Relaxed structures: amorphous P0.8Ga0.2O2.3 on GaN

The learned potential PET-MAD made the insulator by melting and quenching. DFT then relaxed each cell, the stacks only partly.

A periodic stack with two interfaces, and hydrogen caps where the channel is cut (Ga127H18N120O92P29), relaxed in r2SCAN:
386
Lattice="9.5674 5.5237 0 -9.5674 5.5237 0 0 0 50.3456" pbc="T T T"
Ga 6.386 5.533 0.009
Ga -1.553 8.324 0.033
Ga 1.601 2.79 0.078
Ga -3.277 5.547 0.064
Ga 3.203 5.511 0.119
N 0.074 7.396 0.518
N 3.235 1.885 0.65
N -7.981 4.636 0.619
N -1.657 4.624 0.639
N 1.537 4.64 0.614
N 8.034 4.66 0.621
N 6.359 7.37 0.581
N -0.017 1.88 0.655
N -4.862 4.613 0.661
N 4.809 4.599 0.683
N 3.227 7.307 0.748
N -3.147 7.379 0.664
Ga 0.019 7.372 2.55
Ga 6.37 7.367 2.542
Ga -0.01 1.84 2.586
Ga -7.976 4.612 2.566
Ga -4.804 4.596 2.583
Ga -1.607 4.6 2.589
Ga 1.584 4.609 2.589
Ga 4.793 4.6 2.607
Ga 7.987 4.622 2.571
Ga -6.363 7.365 2.585
Ga -3.188 7.366 2.599
Ga 3.202 7.364 2.632
N 0 0 3.237
N -4.784 2.762 3.237
N -1.595 2.762 3.237
N 1.595 2.762 3.237
N 4.784 2.762 3.237
N -6.378 5.524 3.237
N -3.189 5.524 3.237
N 0 5.524 3.237
N 3.189 5.524 3.237
N 6.378 5.524 3.237
N -1.595 8.286 3.237
N 1.595 8.286 3.237
Ga 0 0 5.194
Ga -4.784 2.762 5.194
Ga -1.595 2.762 5.194
Ga 1.595 2.762 5.194
Ga 4.784 2.762 5.194
Ga -6.378 5.524 5.194
Ga -3.189 5.524 5.194
Ga 0 5.524 5.194
Ga 3.189 5.524 5.194
Ga 6.378 5.524 5.194
Ga -1.595 8.286 5.194
Ga 1.595 8.286 5.194
N -3.189 1.841 5.835
N 0 1.841 5.835
N 3.189 1.841 5.835
N -7.973 4.603 5.835
N -4.784 4.603 5.835
N -1.595 4.603 5.835
N 1.595 4.603 5.835
N 4.784 4.603 5.835
N 7.973 4.603 5.835
N -3.189 7.365 5.835
N 0 7.365 5.835
N 3.189 7.365 5.835
Ga -3.189 1.841 7.792
Ga 0 1.841 7.792
Ga 3.189 1.841 7.792
Ga -7.973 4.603 7.792
Ga -4.784 4.603 7.792
Ga -1.595 4.603 7.792
Ga 1.595 4.603 7.792
Ga 4.784 4.603 7.792
Ga 7.973 4.603 7.792
Ga -3.189 7.365 7.792
Ga 0 7.365 7.792
Ga 3.189 7.365 7.792
N 0 0 8.432
N -4.784 2.762 8.432
N -1.595 2.762 8.432
N 1.595 2.762 8.432
N 4.784 2.762 8.432
N -6.378 5.524 8.432
N -3.189 5.524 8.432
N 0 5.524 8.432
N 3.189 5.524 8.432
N 6.378 5.524 8.432
N -1.595 8.286 8.432
N 1.595 8.286 8.432
Ga 0 0 10.389
Ga -4.784 2.762 10.389
Ga -1.595 2.762 10.389
Ga 1.595 2.762 10.389
Ga 4.784 2.762 10.389
Ga -6.378 5.524 10.389
Ga -3.189 5.524 10.389
Ga 0 5.524 10.389
Ga 3.189 5.524 10.389
Ga 6.378 5.524 10.389
Ga -1.595 8.286 10.389
Ga 1.595 8.286 10.389
N -3.189 1.841 11.029
N 0 1.841 11.029
N 3.189 1.841 11.029
N -7.973 4.603 11.029
N -4.784 4.603 11.029
N -1.595 4.603 11.029
N 1.595 4.603 11.029
N 4.784 4.603 11.029
N 7.973 4.603 11.029
N -3.189 7.365 11.029
N 0 7.365 11.029
N 3.189 7.365 11.029
H -3.189 1.841 12.049
H 0 1.841 12.049
H 3.189 1.841 12.049
H -7.973 4.603 12.049
H -1.595 4.603 12.049
H 4.784 4.603 12.049
H -3.189 7.365 12.049
H 0 7.365 12.049
H 3.189 7.365 12.049
H -3.189 1.841 16.009
H 0 1.841 16.009
H 3.189 1.841 16.009
H -7.973 4.603 16.009
H -1.595 4.603 16.009
H 4.784 4.603 16.009
H -3.189 7.365 16.009
H 0 7.365 16.009
H 3.189 7.365 16.009
N -3.189 1.841 17.029
N 0 1.841 17.029
N 3.189 1.841 17.029
N -7.973 4.603 17.029
N -4.784 4.603 17.029
N -1.595 4.603 17.029
N 1.595 4.603 17.029
N 4.784 4.603 17.029
N 7.973 4.603 17.029
N -3.189 7.365 17.029
N 0 7.365 17.029
N 3.189 7.365 17.029
Ga 0 0 17.669
Ga -4.784 2.762 17.669
Ga -1.595 2.762 17.669
Ga 1.595 2.762 17.669
Ga 4.784 2.762 17.669
Ga -6.378 5.524 17.669
Ga -3.189 5.524 17.669
Ga 0 5.524 17.669
Ga 3.189 5.524 17.669
Ga 6.378 5.524 17.669
Ga -1.595 8.286 17.669
Ga 1.595 8.286 17.669
N 0 0 19.626
N -4.784 2.762 19.626
N -1.595 2.762 19.626
N 1.595 2.762 19.626
N 4.784 2.762 19.626
N -6.378 5.524 19.626
N -3.189 5.524 19.626
N 0 5.524 19.626
N 3.189 5.524 19.626
N 6.378 5.524 19.626
N -1.595 8.286 19.626
N 1.595 8.286 19.626
Ga -3.189 1.841 20.266
Ga 0 1.841 20.266
Ga 3.189 1.841 20.266
Ga -7.973 4.603 20.266
Ga -4.784 4.603 20.266
Ga -1.595 4.603 20.266
Ga 1.595 4.603 20.266
Ga 4.784 4.603 20.266
Ga 7.973 4.603 20.266
Ga -3.189 7.365 20.266
Ga 0 7.365 20.266
Ga 3.189 7.365 20.266
N -3.189 1.841 22.223
N 0 1.841 22.223
N 3.189 1.841 22.223
N -7.973 4.603 22.223
N -4.784 4.603 22.223
N -1.595 4.603 22.223
N 1.595 4.603 22.223
N 4.784 4.603 22.223
N 7.973 4.603 22.223
N -3.189 7.365 22.223
N 0 7.365 22.223
N 3.189 7.365 22.223
Ga 0 0 22.863
Ga -4.784 2.762 22.863
Ga -1.595 2.762 22.863
Ga 1.595 2.762 22.863
Ga 4.784 2.762 22.863
Ga -6.378 5.524 22.863
Ga -3.189 5.524 22.863
Ga 0 5.524 22.863
Ga 3.189 5.524 22.863
Ga 6.378 5.524 22.863
Ga -1.595 8.286 22.863
Ga 1.595 8.286 22.863
N 0 0 24.82
N -4.784 2.762 24.82
N -1.595 2.762 24.82
N 1.595 2.762 24.82
N 4.784 2.762 24.82
N -6.378 5.524 24.82
N -3.189 5.524 24.82
N 0 5.524 24.82
N 3.189 5.524 24.82
N 6.378 5.524 24.82
N -1.595 8.286 24.82
N 1.595 8.286 24.82
Ga -4.788 4.602 25.421
Ga -1.591 4.602 25.423
Ga -3.185 7.372 25.444
Ga 3.189 7.368 25.447
Ga 0.01 1.836 25.457
Ga 3.187 1.844 25.455
Ga 1.589 4.595 25.462
Ga 4.779 4.608 25.456
Ga 7.978 4.61 25.499
Ga 0.001 7.359 25.505
Ga 6.364 7.35 25.456
Ga 1.589 10.124 25.495
N -0.013 1.83 27.395
N -4.786 4.602 27.352
N -1.637 4.562 27.362
N 1.569 4.58 27.392
N 4.749 4.603 27.405
N 6.32 7.307 27.432
N -6.38 7.36 27.396
N -3.183 7.36 27.402
N 3.204 7.376 27.384
N 7.983 4.612 27.474
N 0.003 7.331 27.499
N 1.588 10.112 27.491
Ga -1.639 2.708 27.907
Ga -3.199 5.516 27.891
Ga -4.8 2.777 28.022
Ga 4.758 2.753 27.987
Ga -6.371 5.536 28.024
Ga 3.143 5.529 27.982
Ga 0.005 0.027 28.143
Ga 1.562 2.755 28.106
Ga -0.063 5.429 28.13
Ga 6.343 5.483 28.103
Ga -1.597 8.265 28.118
Ga 1.62 8.251 28.091
O 0.191 4.08 29.584
O -1.305 6.226 29.624
O 1.893 2.035 29.785
O -1.849 2.657 29.77
O -5.965 5.333 29.833
O 2.762 5.648 29.777
O -4.523 8.363 29.821
O -4.77 3.107 29.879
O 1.91 8.023 29.911
O -2.01 8.676 29.906
O 0.128 0.288 29.983
O 6.08 5.155 29.968
O -3.461 5.262 29.988
P 6.204 3.683 30.381
P -0.743 3.357 30.537
P -4.946 4.468 30.544
P 2.208 6.735 30.718
P 1.078 1.208 30.815
P -2.131 5.734 30.765
O -1.484 4.46 31.446
O 0.905 6.272 31.435
O 0.014 2.402 31.453
O -7.76 6.19 31.94
O -2.451 6.692 31.868
O 3.156 6.902 31.918
O -3.449 9.015 31.938
O -4.868 4.535 32.002
P -3.317 7.725 32.922
O -4.682 7.073 33.01
Ga 1.76 6.372 33.128
O 0.377 10.028 33.808
O 1.103 4.87 33.908
Ga -4.992 5.403 33.917
O -3.179 4.923 34.002
O -2.469 8 34.055
O -6.272 4.12 34.208
O -1.657 0.989 34.29
O 1.754 7.651 34.328
O -1.039 4.317 34.994
P 2.664 8.592 35.114
P 0.49 10.278 35.224
P -2.568 4.377 35.277
P 0.499 4.633 35.3
O 1.027 3.112 35.535
O 1.198 0.695 35.599
O -3.11 3.036 35.63
O -5.087 6.074 35.734
P 7.747 6.173 35.697
O 3.643 7.806 35.92
O 1.522 9.35 35.997
O -0.844 10.393 36.071
P 0.644 1.891 36.392
O 0.733 5.524 36.41
O 6.47 6.095 36.447
O -2.805 5.384 36.468
O -0.859 1.757 36.608
P -4.382 5.501 36.961
Ga 5.284 7.803 36.978
O -4.787 4.148 37.417
O 1.308 2.116 37.759
O -7.122 5.391 38.086
O -4.295 6.561 38.072
O 4.431 6.631 38.275
O -3.134 2.388 38.658
P -7.451 6.615 38.778
O 3.27 2.048 39.198
P 5.43 7.01 39.348
O -0.069 9.924 39.454
P -4.76 7.08 39.573
O -3.961 8.224 39.933
O 1.175 1.061 40.029
O 6.143 5.748 40.009
O -4.952 5.844 40.412
P 0.116 10.936 40.469
O 4.681 7.651 40.555
O -1.122 0.829 40.779
O -6.786 3.945 41.294
P 7.04 5.787 41.336
O 0.584 10.574 41.909
O 7.135 4.547 42.059
Ga -5.298 5.137 42.144
O 6.555 7.086 42.079
P 5.069 7.758 42.132
O -4.162 3.696 42.361
P 1.883 9.762 42.473
O 4.141 7.043 42.986
O -4.317 6.328 43.17
O 1.277 8.595 43.216
O -6.871 5.232 43.311
O 3.762 2.824 43.738
P -4.671 7.412 44.165
O -3.303 8.243 44.294
O 0.423 6.211 44.821
O 1.611 3.962 44.861
Ga 0.669 8.115 44.886
O -1.017 8.841 44.941
Ga 2.965 2.743 45.516
P -2.266 8.163 45.485
P 0.902 5.035 45.61
O -5.104 7.011 45.584
O -2.128 6.864 46.134
O 1.61 8.702 46.254
O -0.269 4.234 46.353
O 1.799 1.534 46.461
O 3.779 4.225 46.46
O -2.929 9.277 46.495
O 3.893 6.783 46.659
O -5.006 4.186 46.751
O 1.708 5.574 46.856
O -2.521 4.364 46.979
P 3.298 5.476 47.141
Ga 3.148 8.496 47.064
P -1.105 4.321 47.662
P -3.903 4.333 47.764
P 1.717 1.269 47.958
P -3.017 9.249 48.046
O 0.447 0.497 48.436
O -1.045 3.059 48.496
O 6.479 5.194 48.51
O -0.673 5.529 48.482
O -6.636 5.988 48.484
O -4.263 8.497 48.535
O 1.741 2.69 48.603
O -3.849 5.603 48.614
O -1.733 8.57 48.558
O -3.814 3.099 48.674
O 3.353 5.39 48.651
O 2.986 8.595 48.913
Ga 4.658 8.33 50.207
Ga 0.05 0.076 50.256
Ga -1.619 2.785 50.313
Ga -0.077 5.537 50.317
Ga -6.397 5.563 50.284
Ga -4.736 8.309 50.338
Ga 1.761 8.325 50.316

A periodic stack with two interfaces, and hydrogen caps where the channel is cut (Ga127H18N120O92P29), relaxed in r2SCAN:
386
Lattice="9.5674 5.5237 0 -9.5674 5.5237 0 0 0 52.0229" pbc="T T T"
Ga -1.601 2.824 0.045
Ga 0.049 5.509 0.015
Ga 3.201 5.549 -0.003
Ga -6.387 5.564 0.008
Ga -3.201 5.558 0.028
Ga 1.597 2.786 0.053
Ga 4.752 2.774 0.093
Ga 1.645 8.304 0.069
Ga 4.793 8.275 0.07
N -0.018 1.814 0.557
N -7.96 4.626 0.636
N -4.795 4.604 0.598
N 4.794 4.63 0.622
N 0.028 7.378 0.591
N -1.578 10.073 0.582
N 3.173 1.844 0.736
N -3.175 1.862 0.66
N 1.657 4.605 0.692
N -1.6 4.655 0.673
N -3.206 7.391 0.664
N 3.223 7.363 0.72
Ga -3.188 1.842 2.6
Ga -0.002 1.83 2.559
Ga 3.187 1.842 2.632
Ga -7.973 4.612 2.584
Ga -4.787 4.605 2.583
Ga -1.595 4.612 2.604
Ga 1.609 4.604 2.611
Ga 4.783 4.612 2.581
Ga -3.188 7.373 2.599
Ga 0 7.368 2.567
Ga 3.194 7.36 2.63
Ga -1.59 10.115 2.55
N 0 0 3.237
N -4.784 2.762 3.237
N -1.595 2.762 3.237
N 1.595 2.762 3.237
N 4.784 2.762 3.237
N -6.378 5.524 3.237
N -3.189 5.524 3.237
N 0 5.524 3.237
N 3.189 5.524 3.237
N 6.378 5.524 3.237
N -1.595 8.286 3.237
N 1.595 8.286 3.237
Ga 0 0 5.194
Ga -4.784 2.762 5.194
Ga -1.595 2.762 5.194
Ga 1.595 2.762 5.194
Ga 4.784 2.762 5.194
Ga -6.378 5.524 5.194
Ga -3.189 5.524 5.194
Ga 0 5.524 5.194
Ga 3.189 5.524 5.194
Ga 6.378 5.524 5.194
Ga -1.595 8.286 5.194
Ga 1.595 8.286 5.194
N -3.189 1.841 5.835
N 0 1.841 5.835
N 3.189 1.841 5.835
N -7.973 4.603 5.835
N -4.784 4.603 5.835
N -1.595 4.603 5.835
N 1.595 4.603 5.835
N 4.784 4.603 5.835
N 7.973 4.603 5.835
N -3.189 7.365 5.835
N 0 7.365 5.835
N 3.189 7.365 5.835
Ga -3.189 1.841 7.791
Ga 0 1.841 7.791
Ga 3.189 1.841 7.791
Ga -7.973 4.603 7.791
Ga -4.784 4.603 7.791
Ga -1.595 4.603 7.791
Ga 1.595 4.603 7.791
Ga 4.784 4.603 7.791
Ga 7.973 4.603 7.791
Ga -3.189 7.365 7.791
Ga 0 7.365 7.791
Ga 3.189 7.365 7.791
N 0 0 8.432
N -4.784 2.762 8.432
N -1.595 2.762 8.432
N 1.595 2.762 8.432
N 4.784 2.762 8.432
N -6.378 5.524 8.432
N -3.189 5.524 8.432
N 0 5.524 8.432
N 3.189 5.524 8.432
N 6.378 5.524 8.432
N -1.595 8.286 8.432
N 1.595 8.286 8.432
Ga 0 0 10.389
Ga -4.784 2.762 10.389
Ga -1.595 2.762 10.389
Ga 1.595 2.762 10.389
Ga 4.784 2.762 10.389
Ga -6.378 5.524 10.389
Ga -3.189 5.524 10.389
Ga 0 5.524 10.389
Ga 3.189 5.524 10.389
Ga 6.378 5.524 10.389
Ga -1.595 8.286 10.389
Ga 1.595 8.286 10.389
N -3.189 1.841 11.029
N 0 1.841 11.029
N 3.189 1.841 11.029
N -7.973 4.603 11.029
N -4.784 4.603 11.029
N -1.595 4.603 11.029
N 1.595 4.603 11.029
N 4.784 4.603 11.029
N 7.973 4.603 11.029
N -3.189 7.365 11.029
N 0 7.365 11.029
N 3.189 7.365 11.029
H -3.189 1.841 12.049
H 0 1.841 12.049
H 3.189 1.841 12.049
H -7.973 4.603 12.049
H -1.595 4.603 12.049
H 4.784 4.603 12.049
H -3.189 7.365 12.049
H 0 7.365 12.049
H 3.189 7.365 12.049
H -3.189 1.841 16.009
H 0 1.841 16.009
H 3.189 1.841 16.009
H -7.973 4.603 16.009
H -1.595 4.603 16.009
H 4.784 4.603 16.009
H -3.189 7.365 16.009
H 0 7.365 16.009
H 3.189 7.365 16.009
N -3.189 1.841 17.029
N 0 1.841 17.029
N 3.189 1.841 17.029
N -7.973 4.603 17.029
N -4.784 4.603 17.029
N -1.595 4.603 17.029
N 1.595 4.603 17.029
N 4.784 4.603 17.029
N 7.973 4.603 17.029
N -3.189 7.365 17.029
N 0 7.365 17.029
N 3.189 7.365 17.029
Ga 0 0 17.669
Ga -4.784 2.762 17.669
Ga -1.595 2.762 17.669
Ga 1.595 2.762 17.669
Ga 4.784 2.762 17.669
Ga -6.378 5.524 17.669
Ga -3.189 5.524 17.669
Ga 0 5.524 17.669
Ga 3.189 5.524 17.669
Ga 6.378 5.524 17.669
Ga -1.595 8.286 17.669
Ga 1.595 8.286 17.669
N 0 0 19.626
N -4.784 2.762 19.626
N -1.595 2.762 19.626
N 1.595 2.762 19.626
N 4.784 2.762 19.626
N -6.378 5.524 19.626
N -3.189 5.524 19.626
N 0 5.524 19.626
N 3.189 5.524 19.626
N 6.378 5.524 19.626
N -1.595 8.286 19.626
N 1.595 8.286 19.626
Ga -3.189 1.841 20.266
Ga 0 1.841 20.266
Ga 3.189 1.841 20.266
Ga -7.973 4.603 20.266
Ga -4.784 4.603 20.266
Ga -1.595 4.603 20.266
Ga 1.595 4.603 20.266
Ga 4.784 4.603 20.266
Ga 7.973 4.603 20.266
Ga -3.189 7.365 20.266
Ga 0 7.365 20.266
Ga 3.189 7.365 20.266
N -3.189 1.841 22.223
N 0 1.841 22.223
N 3.189 1.841 22.223
N -7.973 4.603 22.223
N -4.784 4.603 22.223
N -1.595 4.603 22.223
N 1.595 4.603 22.223
N 4.784 4.603 22.223
N 7.973 4.603 22.223
N -3.189 7.365 22.223
N 0 7.365 22.223
N 3.189 7.365 22.223
Ga 0 0 22.863
Ga -4.784 2.762 22.863
Ga -1.595 2.762 22.863
Ga 1.595 2.762 22.863
Ga 4.784 2.762 22.863
Ga -6.378 5.524 22.863
Ga -3.189 5.524 22.863
Ga 0 5.524 22.863
Ga 3.189 5.524 22.863
Ga 6.378 5.524 22.863
Ga -1.595 8.286 22.863
Ga 1.595 8.286 22.863
N 0 0 24.82
N -4.784 2.762 24.82
N -1.595 2.762 24.82
N 1.595 2.762 24.82
N 4.784 2.762 24.82
N -6.378 5.524 24.82
N -3.189 5.524 24.82
N 0 5.524 24.82
N 3.189 5.524 24.82
N 6.378 5.524 24.82
N -1.595 8.286 24.82
N 1.595 8.286 24.82
Ga -7.967 4.601 25.392
Ga 4.798 4.591 25.446
Ga -3.198 1.847 25.477
Ga 3.187 1.842 25.456
Ga 0 1.862 25.464
Ga -4.78 4.606 25.474
Ga -1.597 4.606 25.475
Ga 1.598 4.605 25.478
Ga -3.198 7.361 25.491
Ga -0.011 7.369 25.49
Ga 3.186 7.37 25.467
Ga -1.599 10.107 25.451
N 1.593 10.126 27.284
N 3.161 1.83 27.394
N -0.01 1.895 27.443
N -4.788 4.608 27.415
N -1.578 4.587 27.411
N 1.645 4.613 27.447
N 4.847 4.572 27.382
N -3.255 7.342 27.438
N 3.165 7.369 27.445
N -1.587 10.074 27.377
N -0.02 7.362 27.457
N 6.334 7.381 27.458
Ga 9.553 5.527 27.846
Ga -6.396 5.51 27.955
Ga 3.27 5.514 27.982
Ga 6.438 5.523 28.014
Ga 1.555 8.32 27.993
Ga 4.743 2.74 28.071
Ga -4.83 2.799 28.095
Ga -1.622 2.771 28.06
Ga 1.618 2.771 28.105
Ga 0.015 5.506 28.086
Ga -3.129 5.532 28.153
Ga -1.666 8.185 28.194
O -1.798 6.497 29.503
O -9.303 5.558 29.663
O 4.174 5.559 29.685
O -3.653 4.66 29.783
O -6.767 5.33 29.794
O 7.063 5.832 29.828
O 1.346 8.793 29.808
O -2.392 8.888 29.818
O 4.407 2.689 29.906
O -1.851 2.91 29.935
O 1.916 2.924 29.925
O 0.24 5.284 29.93
O 4.235 8.154 29.956
P -8.12 4.754 30.201
P -2.706 3.906 30.691
P 7.153 4.578 30.69
P -0.873 6.063 30.698
P 3.15 2.702 30.828
P 4.391 5.217 31.129
P 4.432 8.103 31.442
O 5.782 4.597 31.497
O -1.8 4.885 31.477
O 3.33 4.247 31.62
O -3.655 3.132 31.744
O -8.315 4.888 31.735
O -0.46 7.057 31.668
O -1.299 9.986 31.742
O 4.417 6.572 31.928
O -6.503 7.268 31.907
O 3.404 8.763 32.287
P -0.107 10.586 32.682
O -0.401 0.9 33.053
O -3.301 8.385 33.476
Ga 2.158 9.246 33.67
O 0.315 9.48 33.653
O -6.668 5.378 33.932
O -4.252 6.15 34.244
O 5.358 7.238 34.631
P -3.088 7.434 34.568
P -5.574 5.785 34.878
O -1.876 6.768 35.006
O 2.616 8.323 35.155
O 3.661 4.064 35.49
O -6.135 7.014 35.664
O -5.3 4.584 35.85
O -3.879 8.009 35.941
P 5.289 6.901 36.046
P 4.192 2.865 36.099
P 3.255 8.951 36.413
O 5.937 5.922 36.89
O 4.332 7.849 36.885
O 2.423 9.416 37.499
O 3.906 2.808 37.667
O -4.602 6.035 38.244
P -5.369 7.164 38.707
O -0.854 1.753 38.782
O -6.904 6.794 39.144
O -4.866 8.05 39.892
P -0.712 1.279 40.133
O 0.627 0.402 40.391
P -7.369 6.05 40.453
O 7.671 5.937 40.674
O -2.855 9.219 40.739
O -6.694 4.856 40.895
O -3.08 6.674 41.138
P -3.771 7.943 41.099
O -0.511 2.46 41.193
O 2.441 1.794 41.461
P 6.999 4.917 41.739
O 5.607 5.526 42.065
O 4.95 2.858 42.294
P -0.526 2.726 42.755
O 7.881 4.597 42.854
P 2.272 2.114 42.963
Ga 4.32 4.501 42.98
O -0.372 4.115 43.12
O 0.78 1.822 43.281
O -1.686 1.877 43.276
O 2.654 3.516 43.26
O 3.218 6.123 43.604
O -6.498 6.524 43.739
O 4.567 8.036 44.41
O -4.733 5.001 44.598
O 4.968 4.132 44.667
P 3.413 6.975 44.808
Ga -2.08 1.719 45.028
P -5.912 5.98 45.111
O -2.898 3.402 45.325
P -4.375 3.641 45.338
O 2.319 7.779 45.469
O 6.505 5.853 45.643
P 5.255 5.034 45.828
O -6.956 5.175 45.802
O -5.228 7.121 45.802
O -0.555 1.649 46.014
O 4.063 6.108 45.968
O -5.016 3.636 46.699
Ga 2.622 8.988 46.962
O 5.193 4.244 47.12
Ga -4.8 8.005 47.395
P -0.706 1.905 47.513
O -2.216 1.793 47.836
O -0.167 3.284 47.854
O -1.067 9.733 47.991
O 1.486 9.83 48.096
O 3.206 2.048 48.232
O 3.138 7.549 48.164
O 0.174 0.901 48.309
O -3.379 7.366 48.253
O -1.632 5.721 48.461
P 0.114 10.318 48.616
Ga -0.771 4.303 49.243
P -2.518 6.66 49.283
Ga -3.006 1.773 49.5
P 3.285 7.435 49.656
P 3.14 1.937 49.757
O 4.756 8.008 50.097
O 1.82 2.555 50.247
O -1.884 3.068 50.233
O 6.56 5.696 50.22
O -3.374 5.769 50.225
O -6.355 5.985 50.208
O 3.246 5.993 50.178
O -1.727 7.663 50.15
O 0.185 10.359 50.168
O 4.348 2.745 50.304
O 2.269 8.341 50.347
O 0.361 5.055 50.352
Ga -1.606 8.227 51.935
Ga 0.003 10.984 51.908
Ga 6.404 5.522 51.996
